Relaxed structures from a DFT study of an adlayer of atomic H on Ru/Si-terminated CsCl-type RuSi(110)

They can include metastable forms and reference structures, such as a clean host or a free molecule. Learned potentials proposed many of the starting structures, and made any amorphous part.

A slab (HRu32Si32), relaxed in rev-vdW-DF2 with the first 32 atoms held:
65
Lattice="10.1525 0 0 -3.3842 9.5719 0 0 0 22.5" pbc="T T F"
Ru 0.846 1.196 6
Si 3.384 1.196 6
Ru 5.922 1.196 6
Si 8.46 1.196 6
Si 0 3.59 6
Ru 2.538 3.59 6
Si 5.076 3.59 6
Ru 7.614 3.59 6
Ru -0.846 5.982 6
Si 1.692 5.982 6
Ru 4.23 5.982 6
Si 6.768 5.982 6
Si -1.692 8.375 6
Ru 0.846 8.375 6
Si 3.384 8.375 6
Ru 5.922 8.375 6
Si 0 0 8.072
Ru 2.538 0 8.072
Si 5.076 0 8.072
Ru 7.614 0 8.072
Ru -0.846 2.393 8.072
Si 1.692 2.393 8.072
Ru 4.23 2.393 8.072
Si 6.768 2.393 8.072
Si -1.692 4.786 8.072
Ru 0.846 4.786 8.072
Si 3.384 4.786 8.072
Ru 5.922 4.786 8.072
Ru -2.538 7.179 8.072
Si 0 7.179 8.072
Ru 2.538 7.179 8.072
Si 5.076 7.179 8.072
Ru 0.844 1.198 10.094
Ru 5.92 1.199 10.087
Ru 2.541 3.588 10.087
Ru 7.617 3.588 10.094
Ru -0.868 5.998 10.104
Ru 4.228 5.984 10.094
Ru 0.849 8.374 10.094
Ru 5.944 8.361 10.104
Si 3.387 1.2 10.183
Si 8.463 1.197 10.183
Si -0.003 3.589 10.183
Si 5.074 3.586 10.183
Si 1.692 5.986 10.183
Si 6.75 5.957 10.182
Si -1.674 8.401 10.182
Si 3.385 8.372 10.183
Ru 2.545 0.011 12.126
Ru 7.61 0.003 12.117
Ru -0.846 2.393 12.137
Ru 4.23 2.393 12.127
Ru 0.851 4.782 12.116
Ru 5.914 4.775 12.126
Ru 2.538 7.179 12.137
Ru -2.539 7.179 12.184
Si 5.08 0.002 12.271
Si 1.692 2.397 12.271
Si 6.768 2.388 12.271
Si -1.679 4.799 12.268
Si 3.38 4.784 12.271
Si -0.008 7.162 12.267
Si 5.083 7.195 12.267
Si 6.755 9.559 12.267
H -2.539 7.178 13.822

A slab (HRu32Si32), relaxed in rev-vdW-DF2 with the first 32 atoms held:
65
Lattice="10.1525 0 0 -3.3842 9.5719 0 0 0 22.5" pbc="T T F"
Ru 0.846 1.196 6
Si 3.384 1.196 6
Ru 5.922 1.196 6
Si 8.46 1.196 6
Si 0 3.59 6
Ru 2.538 3.59 6
Si 5.076 3.59 6
Ru 7.614 3.59 6
Ru -0.846 5.982 6
Si 1.692 5.982 6
Ru 4.23 5.982 6
Si 6.768 5.982 6
Si -1.692 8.375 6
Ru 0.846 8.375 6
Si 3.384 8.375 6
Ru 5.922 8.375 6
Si 0 0 8.072
Ru 2.538 0 8.072
Si 5.076 0 8.072
Ru 7.614 0 8.072
Ru -0.846 2.393 8.072
Si 1.692 2.393 8.072
Ru 4.23 2.393 8.072
Si 6.768 2.393 8.072
Si -1.692 4.786 8.072
Ru 0.846 4.786 8.072
Si 3.384 4.786 8.072
Ru 5.922 4.786 8.072
Ru -2.538 7.179 8.072
Si 0 7.179 8.072
Ru 2.538 7.179 8.072
Si 5.076 7.179 8.072
Ru 0.85 1.194 10.091
Ru 5.92 1.195 10.096
Ru 2.541 3.586 10.103
Ru 7.615 3.592 10.096
Ru -0.852 5.987 10.091
Ru 4.235 5.981 10.104
Ru 0.84 8.38 10.091
Ru 5.926 8.372 10.091
Si 3.378 1.191 10.18
Si 8.468 1.191 10.183
Si 0 3.59 10.179
Si 5.083 3.584 10.178
Si 1.675 5.994 10.176
Si 6.772 5.99 10.18
Si -1.693 8.376 10.185
Si 3.384 8.376 10.179
Ru 2.538 0.009 12.129
Ru -0.831 2.394 12.124
Ru 4.263 2.417 12.15
Ru 0.828 4.787 12.125
Ru 2.532 7.196 12.125
Ru 7.606 7.176 12.129
Ru 4.234 9.557 12.124
Si 6.803 2.368 12.23
Ru 5.912 4.747 12.15
Si 3.316 4.834 12.204
Si 5.077 0.014 12.289
Si 10.149 0.002 12.264
Si 1.702 2.402 12.288
Si 8.447 4.781 12.289
Si -0.003 7.181 12.267
Si 5.071 7.166 12.289
H 4.609 3.921 13.264

A slab (H4Ru32Si32), relaxed in rev-vdW-DF2 with the first 32 atoms held:
68
Lattice="10.1525 0 0 -3.3842 9.5719 0 0 0 22.5" pbc="T T F"
Ru 0.846 1.196 6
Si 3.384 1.196 6
Ru 5.922 1.196 6
Si 8.46 1.196 6
Si 0 3.59 6
Ru 2.538 3.59 6
Si 5.076 3.59 6
Ru 7.614 3.59 6
Ru -0.846 5.982 6
Si 1.692 5.982 6
Ru 4.23 5.982 6
Si 6.768 5.982 6
Si -1.692 8.375 6
Ru 0.846 8.375 6
Si 3.384 8.375 6
Ru 5.922 8.375 6
Si 0 0 8.072
Ru 2.538 0 8.072
Si 5.076 0 8.072
Ru 7.614 0 8.072
Ru -0.846 2.393 8.072
Si 1.692 2.393 8.072
Ru 4.23 2.393 8.072
Si 6.768 2.393 8.072
Si -1.692 4.786 8.072
Ru 0.846 4.786 8.072
Si 3.384 4.786 8.072
Ru 5.922 4.786 8.072
Ru -2.538 7.179 8.072
Si 0 7.179 8.072
Ru 2.538 7.179 8.072
Si 5.076 7.179 8.072
Ru 0.846 1.197 10.102
Ru 5.922 1.196 10.111
Ru 2.538 3.59 10.112
Ru 7.614 3.589 10.102
Ru -0.847 5.982 10.111
Ru 4.23 5.983 10.102
Ru 0.845 8.375 10.102
Ru 5.922 8.376 10.112
Si 3.366 1.171 10.181
Si 8.479 1.223 10.181
Si -0.018 3.564 10.181
Si 5.095 3.615 10.181
Si 1.71 6.008 10.181
Si 6.75 5.957 10.181
Si -1.674 8.402 10.181
Si 3.366 8.35 10.181
Ru 2.539 0.001 12.138
Ru -0.846 2.394 12.138
Ru 5.923 4.787 12.138
Ru 2.538 7.18 12.138
Ru 7.614 0.001 12.163
Ru 4.231 2.393 12.163
Ru 0.846 4.787 12.163
Ru -2.538 7.179 12.163
Si 5.101 0.035 12.263
Si 1.717 2.429 12.264
Si 6.744 2.359 12.262
Si -1.667 4.822 12.263
Si 3.36 4.752 12.263
Si -0.024 7.145 12.262
Si 5.101 7.215 12.264
Si 6.744 9.538 12.263
H 7.614 0.002 13.799
H 4.232 2.395 13.799
H 0.848 4.79 13.799
H -2.538 7.181 13.799

A slab (H4Ru32Si32), relaxed in rev-vdW-DF2 with the first 32 atoms held:
68
Lattice="10.1525 0 0 -3.3842 9.5719 0 0 0 22.5" pbc="T T F"
Ru 0.846 1.196 6
Si 3.384 1.196 6
Ru 5.922 1.196 6
Si 8.46 1.196 6
Si 0 3.59 6
Ru 2.538 3.59 6
Si 5.076 3.59 6
Ru 7.614 3.59 6
Ru -0.846 5.982 6
Si 1.692 5.982 6
Ru 4.23 5.982 6
Si 6.768 5.982 6
Si -1.692 8.375 6
Ru 0.846 8.375 6
Si 3.384 8.375 6
Ru 5.922 8.375 6
Si 0 0 8.072
Ru 2.538 0 8.072
Si 5.076 0 8.072
Ru 7.614 0 8.072
Ru -0.846 2.393 8.072
Si 1.692 2.393 8.072
Ru 4.23 2.393 8.072
Si 6.768 2.393 8.072
Si -1.692 4.786 8.072
Ru 0.846 4.786 8.072
Si 3.384 4.786 8.072
Ru 5.922 4.786 8.072
Ru -2.538 7.179 8.072
Si 0 7.179 8.072
Ru 2.538 7.179 8.072
Si 5.076 7.179 8.072
Ru 0.846 1.197 10.116
Ru 5.945 1.18 10.11
Ru 2.539 3.591 10.086
Ru 7.637 3.573 10.11
Ru -0.869 5.999 10.11
Ru 4.229 5.98 10.086
Ru 0.823 8.391 10.11
Ru 5.922 8.374 10.115
Si 3.409 1.228 10.176
Si 8.466 1.194 10.208
Si 0.022 3.623 10.176
Si 5.082 3.585 10.184
Si 6.746 5.949 10.176
Si 1.686 5.986 10.184
Si 3.361 8.343 10.176
Si -1.696 8.379 10.208
Ru 4.23 2.41 12.128
Ru 0.862 4.792 12.128
Ru 5.907 4.781 12.127
Ru 2.539 7.162 12.127
Ru 2.554 0.032 12.189
Ru -0.821 2.418 12.189
Ru 7.589 7.155 12.189
Ru 4.216 9.54 12.188
Si 0 0 12.267
Si 5.077 0 12.27
Si 1.671 2.363 12.258
Si 6.772 2.39 12.272
Si -1.692 4.786 12.269
Si 3.385 4.786 12.265
Si -0.004 7.182 12.271
Si 5.098 7.209 12.258
H 2.427 0.17 13.815
H -0.67 2.357 13.818
H 7.434 7.219 13.817
H 4.318 9.421 13.818

A slab (H4Ru32Si32), relaxed in rev-vdW-DF2 with the first 32 atoms held:
68
Lattice="10.1525 0 0 -3.3842 9.5719 0 0 0 22.5" pbc="T T F"
Ru 0.846 1.196 6
Si 3.384 1.196 6
Ru 5.922 1.196 6
Si 8.46 1.196 6
Si 0 3.59 6
Ru 2.538 3.59 6
Si 5.076 3.59 6
Ru 7.614 3.59 6
Ru -0.846 5.982 6
Si 1.692 5.982 6
Ru 4.23 5.982 6
Si 6.768 5.982 6
Si -1.692 8.375 6
Ru 0.846 8.375 6
Si 3.384 8.375 6
Ru 5.922 8.375 6
Si 0 0 8.072
Ru 2.538 0 8.072
Si 5.076 0 8.072
Ru 7.614 0 8.072
Ru -0.846 2.393 8.072
Si 1.692 2.393 8.072
Ru 4.23 2.393 8.072
Si 6.768 2.393 8.072
Si -1.692 4.786 8.072
Ru 0.846 4.786 8.072
Si 3.384 4.786 8.072
Ru 5.922 4.786 8.072
Ru -2.538 7.179 8.072
Si 0 7.179 8.072
Ru 2.538 7.179 8.072
Si 5.076 7.179 8.072
Ru 0.847 1.198 10.093
Ru 5.953 1.173 10.099
Ru 2.505 3.611 10.1
Ru 7.59 3.603 10.115
Ru -0.848 5.983 10.112
Ru 4.251 5.964 10.115
Ru 0.846 8.377 10.093
Ru 5.923 8.374 10.112
Si 3.384 1.197 10.18
Si 8.479 1.218 10.181
Si -0.021 3.577 10.185
Si 5.051 3.555 10.18
Si 1.706 6.007 10.181
Si 6.76 5.971 10.207
Si -1.669 8.409 10.178
Si 3.379 8.352 10.185
Ru 2.548 0.015 12.133
Ru -0.837 2.393 12.128
Ru 4.212 2.367 12.107
Ru 2.534 7.188 12.128
Ru 7.63 0.003 12.19
Ru 0.844 4.801 12.191
Ru 5.899 4.754 12.213
Ru -2.525 7.199 12.167
Si 5.09 0.015 12.285
Si 1.702 2.412 12.286
Si 6.749 2.381 12.256
Si -1.681 4.814 12.264
Si 3.379 4.764 12.256
Si -0.024 7.159 12.264
Si 5.099 7.2 12.264
Si 6.756 9.543 12.265
H 0.813 4.831 13.828
H -2.506 7.225 13.8
H 4.288 9.556 13.827
H 5.886 4.724 13.85

A slab (H6Ru32Si32), relaxed in rev-vdW-DF2 with the first 32 atoms held:
70
Lattice="10.1525 0 0 -3.3842 9.5719 0 0 0 22.5" pbc="T T F"
Ru 0.846 1.196 6
Si 3.384 1.196 6
Ru 5.922 1.196 6
Si 8.46 1.196 6
Si 0 3.59 6
Ru 2.538 3.59 6
Si 5.076 3.59 6
Ru 7.614 3.59 6
Ru -0.846 5.982 6
Si 1.692 5.982 6
Ru 4.23 5.982 6
Si 6.768 5.982 6
Si -1.692 8.375 6
Ru 0.846 8.375 6
Si 3.384 8.375 6
Ru 5.922 8.375 6
Si 0 0 8.072
Ru 2.538 0 8.072
Si 5.076 0 8.072
Ru 7.614 0 8.072
Ru -0.846 2.393 8.072
Si 1.692 2.393 8.072
Ru 4.23 2.393 8.072
Si 6.768 2.393 8.072
Si -1.692 4.786 8.072
Ru 0.846 4.786 8.072
Si 3.384 4.786 8.072
Ru 5.922 4.786 8.072
Ru -2.538 7.179 8.072
Si 0 7.179 8.072
Ru 2.538 7.179 8.072
Si 5.076 7.179 8.072
Ru 0.846 1.197 10.088
Ru 5.922 1.197 10.113
Ru 2.537 3.588 10.112
Ru 7.588 3.609 10.108
Ru -0.846 5.983 10.113
Ru 4.23 5.983 10.116
Ru 0.873 8.357 10.108
Ru 5.923 8.377 10.112
Si 3.367 1.162 10.175
Si 8.477 1.231 10.176
Si -0.027 3.562 10.176
Si 5.072 3.59 10.199
Si 1.694 5.978 10.198
Si 6.766 5.987 10.198
Si -1.666 8.403 10.176
Si 3.389 8.374 10.199
Ru 2.531 0.005 12.126
Ru -0.84 2.388 12.126
Ru 7.637 0.028 12.175
Ru 4.208 2.365 12.174
Ru 0.827 4.755 12.174
Ru 5.912 4.792 12.198
Ru -2.52 7.21 12.175
Ru 2.547 7.173 12.198
Si 5.102 0.022 12.27
Si 1.712 2.421 12.276
Si 6.742 2.371 12.27
Si -1.681 4.819 12.271
Si 3.386 4.79 12.277
Si -0.011 7.146 12.271
Si 5.074 7.176 12.278
Si 6.748 9.544 12.275
H 7.674 0.059 13.809
H 4.166 2.343 13.809
H 0.81 4.704 13.809
H 5.71 4.92 13.817
H 2.739 7.04 13.817
H -2.508 7.27 13.809

A slab (H6Ru32Si32), relaxed in rev-vdW-DF2 with the first 32 atoms held:
70
Lattice="10.1525 0 0 -3.3842 9.5719 0 0 0 22.5" pbc="T T F"
Ru 0.846 1.196 6
Si 3.384 1.196 6
Ru 5.922 1.196 6
Si 8.46 1.196 6
Si 0 3.59 6
Ru 2.538 3.59 6
Si 5.076 3.59 6
Ru 7.614 3.59 6
Ru -0.846 5.982 6
Si 1.692 5.982 6
Ru 4.23 5.982 6
Si 6.768 5.982 6
Si -1.692 8.375 6
Ru 0.846 8.375 6
Si 3.384 8.375 6
Ru 5.922 8.375 6
Si 0 0 8.072
Ru 2.538 0 8.072
Si 5.076 0 8.072
Ru 7.614 0 8.072
Ru -0.846 2.393 8.072
Si 1.692 2.393 8.072
Ru 4.23 2.393 8.072
Si 6.768 2.393 8.072
Si -1.692 4.786 8.072
Ru 0.846 4.786 8.072
Si 3.384 4.786 8.072
Ru 5.922 4.786 8.072
Ru -2.538 7.179 8.072
Si 0 7.179 8.072
Ru 2.538 7.179 8.072
Si 5.076 7.179 8.072
Ru 0.846 1.196 10.116
Ru 5.922 1.196 10.113
Ru 2.539 3.591 10.111
Ru 7.641 3.57 10.108
Ru -0.846 5.982 10.113
Ru 4.23 5.983 10.089
Ru 0.819 8.395 10.108
Ru 5.921 8.374 10.111
Si 3.382 1.2 10.198
Si 8.463 1.192 10.198
Si 0.005 3.589 10.198
Si 5.103 3.617 10.176
Si 6.751 5.948 10.176
Si 1.709 6.017 10.176
Si 3.358 8.348 10.176
Si -1.697 8.376 10.198
Ru 5.915 4.791 12.127
Ru 2.544 7.175 12.127
Ru 2.529 0.006 12.198
Ru -0.838 2.387 12.198
Ru 4.248 2.424 12.174
Ru 0.869 4.813 12.174
Ru 7.592 7.152 12.175
Ru 4.212 9.542 12.175
Si 0.003 0.004 12.279
Si 5.088 0.032 12.27
Si 1.689 2.389 12.278
Si 6.756 2.362 12.27
Si -1.666 4.808 12.27
Si 3.363 4.756 12.275
Si -0.026 7.158 12.27
Si 5.097 7.209 12.274
H 2.349 0.135 13.819
H -0.658 2.26 13.819
H 4.255 2.479 13.808
H 0.917 4.84 13.808
H 7.544 7.124 13.808
H 4.201 9.487 13.808

A slab (H6Ru32Si32), relaxed in rev-vdW-DF2 with the first 32 atoms held:
70
Lattice="10.1525 0 0 -3.3842 9.5719 0 0 0 22.5" pbc="T T F"
Ru 0.846 1.196 6
Si 3.384 1.196 6
Ru 5.922 1.196 6
Si 8.46 1.196 6
Si 0 3.59 6
Ru 2.538 3.59 6
Si 5.076 3.59 6
Ru 7.614 3.59 6
Ru -0.846 5.982 6
Si 1.692 5.982 6
Ru 4.23 5.982 6
Si 6.768 5.982 6
Si -1.692 8.375 6
Ru 0.846 8.375 6
Si 3.384 8.375 6
Ru 5.922 8.375 6
Si 0 0 8.072
Ru 2.538 0 8.072
Si 5.076 0 8.072
Ru 7.614 0 8.072
Ru -0.846 2.393 8.072
Si 1.692 2.393 8.072
Ru 4.23 2.393 8.072
Si 6.768 2.393 8.072
Si -1.692 4.786 8.072
Ru 0.846 4.786 8.072
Si 3.384 4.786 8.072
Ru 5.922 4.786 8.072
Ru -2.538 7.179 8.072
Si 0 7.179 8.072
Ru 2.538 7.179 8.072
Si 5.076 7.179 8.072
Ru 0.826 1.21 10.102
Ru 5.915 1.202 10.112
Ru 2.544 3.586 10.113
Ru 7.632 3.577 10.103
Ru -0.854 5.988 10.112
Ru 4.21 5.996 10.102
Ru 0.864 8.363 10.103
Ru 5.928 8.371 10.113
Si 3.367 1.175 10.185
Si 8.465 1.203 10.187
Si -0.004 3.584 10.187
Si 5.091 3.613 10.185
Si 1.697 5.989 10.187
Si 6.752 5.961 10.185
Si -1.677 8.399 10.185
Si 3.38 8.37 10.187
Ru 2.537 0.001 12.131
Ru 5.921 4.787 12.131
Ru 7.612 0.002 12.162
Ru -0.846 2.394 12.198
Ru 4.23 2.393 12.197
Ru 0.844 4.788 12.162
Ru -2.538 7.179 12.197
Ru 2.538 7.179 12.198
Si 5.1 0.016 12.272
Si 1.701 2.424 12.276
Si 6.761 2.366 12.272
Si -1.669 4.802 12.272
Si 3.358 4.768 12.276
Si -0.007 7.152 12.272
Si 5.085 7.21 12.276
Si 6.742 9.554 12.276
H 7.603 0.009 13.793
H 4.227 2.394 13.832
H 9.273 2.417 13.834
H 0.833 4.796 13.793
H 2.505 7.203 13.834
H 7.612 7.18 13.832

A slab (H6Ru32Si32), relaxed in rev-vdW-DF2 with the first 32 atoms held:
70
Lattice="10.1525 0 0 -3.3842 9.5719 0 0 0 22.5" pbc="T T F"
Ru 0.846 1.196 6
Si 3.384 1.196 6
Ru 5.922 1.196 6
Si 8.46 1.196 6
Si 0 3.59 6
Ru 2.538 3.59 6
Si 5.076 3.59 6
Ru 7.614 3.59 6
Ru -0.846 5.982 6
Si 1.692 5.982 6
Ru 4.23 5.982 6
Si 6.768 5.982 6
Si -1.692 8.375 6
Ru 0.846 8.375 6
Si 3.384 8.375 6
Ru 5.922 8.375 6
Si 0 0 8.072
Ru 2.538 0 8.072
Si 5.076 0 8.072
Ru 7.614 0 8.072
Ru -0.846 2.393 8.072
Si 1.692 2.393 8.072
Ru 4.23 2.393 8.072
Si 6.768 2.393 8.072
Si -1.692 4.786 8.072
Ru 0.846 4.786 8.072
Si 3.384 4.786 8.072
Ru 5.922 4.786 8.072
Ru -2.538 7.179 8.072
Si 0 7.179 8.072
Ru 2.538 7.179 8.072
Si 5.076 7.179 8.072
Ru 0.816 1.216 10.087
Ru 5.919 1.197 10.095
Ru 2.518 3.605 10.108
Ru 7.593 3.607 10.131
Ru -0.826 5.97 10.115
Ru 0.887 8.346 10.123
Ru 5.919 8.37 10.085
Si 3.368 1.203 10.171
Si 8.444 1.162 10.158
Si 0.01 3.59 10.196
Si 5.068 3.572 10.199
Si 1.7 5.995 10.219
Ru 4.239 5.973 10.165
Si 6.79 5.993 10.201
Si -1.695 8.386 10.172
Si 3.391 8.387 10.186
Ru 2.546 0 12.102
Ru 7.623 0.008 12.121
Ru 4.217 2.36 12.132
Ru -2.532 7.231 12.131
Si 6.767 2.403 12.226
Ru 9.266 2.371 12.157
Si 3.358 4.737 12.204
Si -1.678 4.801 12.222
Ru 0.847 4.784 12.214
Si 5.107 7.211 12.193
Si 0.054 0.068 12.34
Si 1.658 2.354 12.319
Ru 5.931 4.784 12.282
Si -0.002 7.183 12.271
Ru 2.575 7.197 12.273
Si 1.68 9.558 12.258
H 6.665 4.25 13.641
H 5.207 5.311 13.643
H 3.35 6.702 13.621
H 1.881 7.74 13.648
H 9.15 2.381 13.79
H 0.796 4.813 13.852

A slab (H8Ru32Si32), relaxed in rev-vdW-DF2 with the first 32 atoms held:
72
Lattice="10.1525 0 0 -3.3842 9.5719 0 0 0 22.5" pbc="T T F"
Ru 0.846 1.196 6
Si 3.384 1.196 6
Ru 5.922 1.196 6
Si 8.46 1.196 6
Si 0 3.59 6
Ru 2.538 3.59 6
Si 5.076 3.59 6
Ru 7.614 3.59 6
Ru -0.846 5.982 6
Si 1.692 5.982 6
Ru 4.23 5.982 6
Si 6.768 5.982 6
Si -1.692 8.375 6
Ru 0.846 8.375 6
Si 3.384 8.375 6
Ru 5.922 8.375 6
Si 0 0 8.072
Ru 2.538 0 8.072
Si 5.076 0 8.072
Ru 7.614 0 8.072
Ru -0.846 2.393 8.072
Si 1.692 2.393 8.072
Ru 4.23 2.393 8.072
Si 6.768 2.393 8.072
Si -1.692 4.786 8.072
Ru 0.846 4.786 8.072
Si 3.384 4.786 8.072
Ru 5.922 4.786 8.072
Ru -2.538 7.179 8.072
Si 0 7.179 8.072
Ru 2.538 7.179 8.072
Si 5.076 7.179 8.072
Ru 0.85 1.194 10.108
Ru 5.942 1.183 10.105
Ru 2.518 3.609 10.1
Ru 7.593 3.604 10.133
Ru -0.828 5.968 10.105
Ru 0.853 8.371 10.137
Ru 5.898 8.389 10.1
Si 3.394 1.233 10.169
Si 8.465 1.181 10.183
Si 0.017 3.59 10.182
Si 5.073 3.574 10.194
Si 1.692 5.996 10.207
Ru 4.234 5.98 10.17
Si 6.78 5.991 10.194
Si -1.723 8.354 10.17
Si 3.372 8.37 10.207
Ru 4.219 2.384 12.128
Ru -2.535 7.192 12.129
Si 5.08 0.002 12.241
Ru 7.616 0 12.205
Si 6.77 2.381 12.232
Ru 9.296 2.4 12.155
Si -1.68 4.788 12.233
Ru 0.846 4.784 12.205
Si 3.355 4.752 12.21
Si 0 7.176 12.24
Si 5.098 7.216 12.21
Ru -0.844 9.569 12.182
Si 0.02 0.05 12.301
Si 1.651 2.356 12.301
Ru 5.928 4.781 12.285
Ru 2.534 7.183 12.27
H 6.681 4.253 13.639
H 5.191 5.298 13.646
H 3.274 6.658 13.625
H 1.784 7.713 13.626
H 7.553 0.059 13.843
H 9.081 2.553 13.767
H 0.751 4.838 13.841
H -0.789 9.528 13.814

A slab (H8Ru32Si32), relaxed in rev-vdW-DF2 with the first 32 atoms held:
72
Lattice="10.1525 0 0 -3.3842 9.5719 0 0 0 22.5" pbc="T T F"
Ru 0.846 1.196 6
Si 3.384 1.196 6
Ru 5.922 1.196 6
Si 8.46 1.196 6
Si 0 3.59 6
Ru 2.538 3.59 6
Si 5.076 3.59 6
Ru 7.614 3.59 6
Ru -0.846 5.982 6
Si 1.692 5.982 6
Ru 4.23 5.982 6
Si 6.768 5.982 6
Si -1.692 8.375 6
Ru 0.846 8.375 6
Si 3.384 8.375 6
Ru 5.922 8.375 6
Si 0 0 8.072
Ru 2.538 0 8.072
Si 5.076 0 8.072
Ru 7.614 0 8.072
Ru -0.846 2.393 8.072
Si 1.692 2.393 8.072
Ru 4.23 2.393 8.072
Si 6.768 2.393 8.072
Si -1.692 4.786 8.072
Ru 0.846 4.786 8.072
Si 3.384 4.786 8.072
Ru 5.922 4.786 8.072
Ru -2.538 7.179 8.072
Si 0 7.179 8.072
Ru 2.538 7.179 8.072
Si 5.076 7.179 8.072
Ru 0.815 1.216 10.089
Ru 5.893 1.216 10.1
Ru 2.535 3.59 10.115
Ru 7.602 3.602 10.139
Ru -0.844 5.985 10.116
Ru 0.881 8.353 10.129
Ru 5.946 8.357 10.1
Si 3.357 1.183 10.162
Si 8.444 1.166 10.159
Si 0.001 3.577 10.194
Si 5.08 3.589 10.214
Si 1.707 6.002 10.21
Ru 4.235 5.978 10.172
Si 6.776 5.973 10.212
Si -1.678 8.405 10.164
Si 3.394 8.39 10.184
Ru 2.532 0.009 12.096
Ru 7.618 0.015 12.106
Si 5.085 0.014 12.228
Ru 4.204 2.357 12.199
Si 6.774 2.401 12.234
Ru 9.276 2.356 12.183
Si 3.351 4.735 12.218
Si -1.67 4.805 12.236
Ru 0.846 4.783 12.184
Si -0.025 7.141 12.241
Ru -2.514 7.214 12.197
Si 5.104 7.216 12.213
Si 0.011 0.013 12.29
Si 1.69 2.405 12.282
Ru 5.931 4.779 12.281
Ru 2.563 7.212 12.284
H 6.669 4.263 13.646
H 5.175 5.305 13.629
H 3.319 6.724 13.648
H 1.845 7.8 13.637
H 3.944 2.456 13.817
H 8.965 2.487 13.789
H 0.804 4.795 13.817
H -2.453 7.238 13.835

A slab (H8Ru32Si32), relaxed in rev-vdW-DF2 with the first 32 atoms held:
72
Lattice="10.1525 0 0 -3.3842 9.5719 0 0 0 22.5" pbc="T T F"
Ru 0.846 1.196 6
Si 3.384 1.196 6
Ru 5.922 1.196 6
Si 8.46 1.196 6
Si 0 3.59 6
Ru 2.538 3.59 6
Si 5.076 3.59 6
Ru 7.614 3.59 6
Ru -0.846 5.982 6
Si 1.692 5.982 6
Ru 4.23 5.982 6
Si 6.768 5.982 6
Si -1.692 8.375 6
Ru 0.846 8.375 6
Si 3.384 8.375 6
Ru 5.922 8.375 6
Si 0 0 8.072
Ru 2.538 0 8.072
Si 5.076 0 8.072
Ru 7.614 0 8.072
Ru -0.846 2.393 8.072
Si 1.692 2.393 8.072
Ru 4.23 2.393 8.072
Si 6.768 2.393 8.072
Si -1.692 4.786 8.072
Ru 0.846 4.786 8.072
Si 3.384 4.786 8.072
Ru 5.922 4.786 8.072
Ru -2.538 7.179 8.072
Si 0 7.179 8.072
Ru 2.538 7.179 8.072
Si 5.076 7.179 8.072
Ru 0.81 1.222 10.118
Ru 5.942 1.182 10.1
Ru 2.518 3.604 10.1
Ru -0.826 5.968 10.099
Ru 0.882 8.35 10.118
Ru 5.902 8.39 10.099
Si 3.384 1.196 10.17
Si 8.469 1.202 10.2
Si -0.002 3.58 10.201
Si 5.064 3.571 10.2
Ru 7.606 3.595 10.162
Si 1.694 5.992 10.2
Ru 4.24 5.976 10.161
Si 6.781 6.001 10.199
Si -1.691 8.376 10.17
Si 3.376 8.37 10.2
Ru 2.539 0 12.108
Ru 4.205 2.359 12.123
Ru -2.515 7.213 12.123
Ru 7.614 0 12.197
Si 6.732 2.36 12.208
Si 3.364 4.741 12.206
Si -1.672 4.831 12.206
Ru 0.846 4.787 12.198
Si 5.111 7.212 12.207
Si 0.014 0.008 12.281
Si 1.689 2.377 12.282
Ru 9.296 2.4 12.266
Ru 5.923 4.786 12.286
Si 0.003 7.196 12.281
Ru 2.55 7.171 12.266
Si 1.678 9.564 12.282
H 8.536 2.934 13.608
H 6.66 4.272 13.646
H 5.187 5.306 13.645
H 3.308 6.636 13.608
H -0.16 1.911 13.658
H 1.853 7.663 13.657
H 7.609 0.002 13.838
H 0.854 4.78 13.838

A slab (H8Ru32Si32), relaxed in rev-vdW-DF2 with the first 32 atoms held:
72
Lattice="10.1525 0 0 -3.3842 9.5719 0 0 0 22.5" pbc="T T F"
Ru 0.846 1.196 6
Si 3.384 1.196 6
Ru 5.922 1.196 6
Si 8.46 1.196 6
Si 0 3.59 6
Ru 2.538 3.59 6
Si 5.076 3.59 6
Ru 7.614 3.59 6
Ru -0.846 5.982 6
Si 1.692 5.982 6
Ru 4.23 5.982 6
Si 6.768 5.982 6
Si -1.692 8.375 6
Ru 0.846 8.375 6
Si 3.384 8.375 6
Ru 5.922 8.375 6
Si 0 0 8.072
Ru 2.538 0 8.072
Si 5.076 0 8.072
Ru 7.614 0 8.072
Ru -0.846 2.393 8.072
Si 1.692 2.393 8.072
Ru 4.23 2.393 8.072
Si 6.768 2.393 8.072
Si -1.692 4.786 8.072
Ru 0.846 4.786 8.072
Si 3.384 4.786 8.072
Ru 5.922 4.786 8.072
Ru -2.538 7.179 8.072
Si 0 7.179 8.072
Ru 2.538 7.179 8.072
Si 5.076 7.179 8.072
Ru 0.869 1.18 10.094
Ru 5.924 1.196 10.112
Ru 2.537 3.59 10.111
Ru 7.591 3.606 10.094
Ru -0.845 5.981 10.112
Ru 4.211 5.996 10.145
Ru 0.866 8.361 10.145
Ru 5.921 8.377 10.111
Si 3.375 1.195 10.188
Si 8.482 1.226 10.168
Si -0.021 3.559 10.168
Si 5.086 3.591 10.187
Si 1.696 5.988 10.212
Si 6.771 5.973 10.187
Si -1.694 8.385 10.188
Si 3.38 8.37 10.212
Ru -0.846 2.393 12.115
Si 5.085 0.03 12.244
Ru 7.639 0.033 12.183
Ru 4.23 2.393 12.174
Ru 0.823 4.752 12.183
Si 3.377 4.755 12.244
Ru 5.921 4.787 12.187
Ru -2.538 7.179 12.174
Si -0.026 7.161 12.244
Si 5.103 7.196 12.244
Ru -0.844 9.57 12.187
Si 1.71 2.399 12.286
Si 6.749 2.385 12.286
Si -1.691 4.807 12.286
Ru 2.539 7.178 12.287
Si 6.769 9.553 12.286
H 3.273 6.662 13.654
H 1.801 7.698 13.651
H 7.674 0.085 13.818
H 4.229 2.393 13.806
H 0.785 4.702 13.818
H 5.62 4.999 13.783
H -2.539 7.179 13.807
H -0.538 9.354 13.782
